Relaxed point defects in ScGe (Cmcm)

Each is one defect in a periodic cell, named by the atoms that it adds and removes. Nearby atoms may have rearranged, and its site needn't be the most stable one. Unless it was free, the lattice is the bulk crystal's, which may come from another functional.

Ga in place of one Sc atom (GaGe36Sc35), relaxed in r2SCAN:
72
Lattice="0 0 11.2263 6.096 -10.6935 0 24.3841 -21.3869 0" pbc="T T T"
Ge 26.381 -28.091 0.937
Sc 26.217 -25.336 0.937
Ge 22.342 -22.299 0.937
Sc 20.336 -20 0.937
Ge 16.257 -17.368 0.937
Ga 12.585 -15.167 0.938
Sc 16.321 -14.621 0.937
Ge 8.115 -11.583 0.937
Ge 12.182 -11.448 0.936
Sc 6.082 -9.423 0.937
Sc 10.129 -9.288 0.937
Ge 6.129 -6.898 0.937
Ge 4.213 -3.999 2.329
Sc 24.382 -22.762 2.827
Sc 20.297 -22.74 2.791
Ge 22.345 -20.521 2.811
Ge 18.28 -20.439 2.822
Sc 14.242 -17.467 2.82
Sc 18.279 -17.435 2.821
Ge 14.258 -14.692 2.8
Sc 10.158 -12.03 2.783
Ge 8.118 -9.813 2.819
Sc 4.046 -6.79 2.799
Ge 24.36 -25.378 2.891
Sc 12.17 -14.617 4.566
Ge 6.079 -6.668 4.649
Ge 26.44 -28.045 4.671
Sc 26.457 -25.305 4.671
Ge 22.333 -22.265 4.686
Sc 20.315 -19.985 4.681
Ge 16.252 -17.37 4.707
Sc 16.229 -14.626 4.721
Ge 8.138 -11.587 4.675
Ge 12.181 -11.56 4.651
Sc 6.092 -9.307 4.681
Sc 10.147 -9.296 4.681
Ge 24.418 -25.367 6.549
Sc 24.382 -22.751 6.55
Sc 20.292 -22.738 6.55
Ge 18.28 -20.485 6.55
Ge 22.342 -20.486 6.55
Sc 14.193 -17.419 6.55
Sc 18.299 -17.421 6.55
Sc 10.172 -12.034 6.55
Ge 8.124 -9.807 6.55
Sc 4.079 -6.716 6.55
Ge 14.152 -14.664 6.551
Ge 4.103 -3.955 6.55
Ge 26.44 -28.045 8.429
Sc 26.455 -25.305 8.428
Ge 22.333 -22.265 8.413
Sc 20.316 -19.984 8.419
Ge 16.252 -17.37 8.393
Sc 16.231 -14.626 8.379
Ge 8.137 -11.587 8.425
Ge 12.181 -11.561 8.449
Sc 6.092 -9.307 8.419
Sc 10.147 -9.296 8.419
Sc 12.17 -14.617 8.535
Ge 6.078 -6.667 8.45
Ge 24.36 -25.377 10.21
Sc 24.382 -22.762 10.273
Sc 20.297 -22.74 10.309
Ge 22.345 -20.521 10.289
Ge 18.28 -20.439 10.278
Sc 14.242 -17.468 10.28
Sc 18.28 -17.434 10.279
Ge 14.259 -14.692 10.3
Sc 10.158 -12.03 10.316
Ge 8.117 -9.813 10.281
Sc 4.046 -6.789 10.301
Ge 4.214 -3.998 10.773

Ga in place of one Ge atom (GaGe35Sc36), relaxed in r2SCAN:
72
Lattice="0 0 11.2263 6.096 -10.6935 0 24.3841 -21.3869 0" pbc="T T T"
Ge 26.408 -28.093 0.936
Sc 26.413 -25.332 0.936
Ge 22.352 -22.265 0.936
Sc 20.323 -20.022 0.936
Ge 16.264 -17.4 0.936
Sc 12.192 -14.621 0.936
Sc 16.259 -14.639 0.936
Ge 8.128 -11.571 0.936
Ga 12.192 -11.566 0.936
Sc 6.096 -9.317 0.936
Sc 10.157 -9.328 0.936
Ge 6.096 -6.697 0.936
Ge 24.384 -25.389 2.809
Sc 20.331 -22.77 2.811
Sc 24.384 -22.766 2.806
Ge 18.288 -20.539 2.797
Ge 22.351 -20.507 2.811
Sc 14.226 -17.454 2.806
Sc 18.288 -17.462 2.814
Ge 14.225 -14.699 2.807
Sc 10.149 -12.076 2.811
Ge 8.129 -9.813 2.811
Sc 4.062 -6.761 2.806
Ge 4.063 -4.005 2.807
Ge 26.416 -28.078 4.684
Sc 26.416 -25.322 4.679
Ge 22.354 -22.261 4.68
Sc 20.312 -20.004 4.676
Ge 16.256 -17.384 4.684
Sc 12.192 -14.629 4.678
Sc 16.256 -14.628 4.679
Ge 8.126 -11.568 4.68
Ge 12.192 -11.565 4.676
Sc 6.096 -9.311 4.678
Sc 10.168 -9.31 4.676
Ge 6.096 -6.691 4.676
Ge 24.384 -25.374 6.549
Sc 20.322 -22.757 6.549
Sc 24.384 -22.756 6.549
Ge 18.288 -20.511 6.549
Ge 22.35 -20.5 6.549
Sc 14.221 -17.441 6.549
Sc 18.288 -17.437 6.549
Ge 14.222 -14.681 6.549
Sc 10.158 -12.063 6.549
Ge 8.13 -9.806 6.549
Sc 4.067 -6.747 6.549
Ge 4.066 -3.988 6.549
Ge 26.416 -28.078 8.414
Sc 26.416 -25.322 8.419
Ge 22.354 -22.261 8.418
Sc 20.312 -20.004 8.421
Ge 16.256 -17.384 8.414
Sc 12.192 -14.629 8.419
Sc 16.256 -14.628 8.419
Ge 8.126 -11.568 8.418
Ge 12.192 -11.565 8.422
Sc 6.096 -9.311 8.42
Sc 10.168 -9.31 8.421
Ge 6.096 -6.691 8.421
Ge 24.384 -25.389 10.288
Sc 20.331 -22.77 10.286
Sc 24.384 -22.766 10.291
Ge 18.288 -20.539 10.3
Ge 22.351 -20.507 10.287
Sc 14.226 -17.454 10.291
Sc 18.288 -17.462 10.283
Ge 14.225 -14.699 10.291
Sc 10.149 -12.076 10.286
Ge 8.129 -9.813 10.287
Sc 4.062 -6.761 10.291
Ge 4.063 -4.005 10.291
